Relaxed crystal structures

Ga5As3Se3 (Cm), relaxed in r2SCAN+rVV10:
{"group": "Cm", "cell": {"a": 6.804, "b": 11.804, "c": 6.831, "beta": 109.68}, "sites": [["Ga", "4b", 0, 0.3411, 0], ["Ga", "2a", 0.4965, 0, 0.5332], ["Ga", "4b", -0.0054, 0.1669, 0.5167], ["Se", "2a", 0.1128, 0, 0.3755], ["As", "4b", 0.114, 0.3341, 0.3831], ["As", "2a", 0.6668, 0, 0.9023], ["Se", "4b", 0.1157, 0.1591, 0.8949]]}

SrGa2As2 (P21/c), relaxed in r2SCAN+rVV10:
{"group": "P2_1/c", "cell": {"a": 7.3, "b": 9.731, "c": 7.459, "beta": 115.58}, "sites": [["Sr", "4e", 0.0803, 0.1053, 0.2808], ["Ga", "4e", 0.4326, 0.0133, 0.7595], ["Ga", "4e", 0.4446, 0.7106, 0.8637], ["As", "4e", 0.2233, 0.6784, 0.0367], ["As", "4e", 0.2747, 0.1099, 0.9705]]}
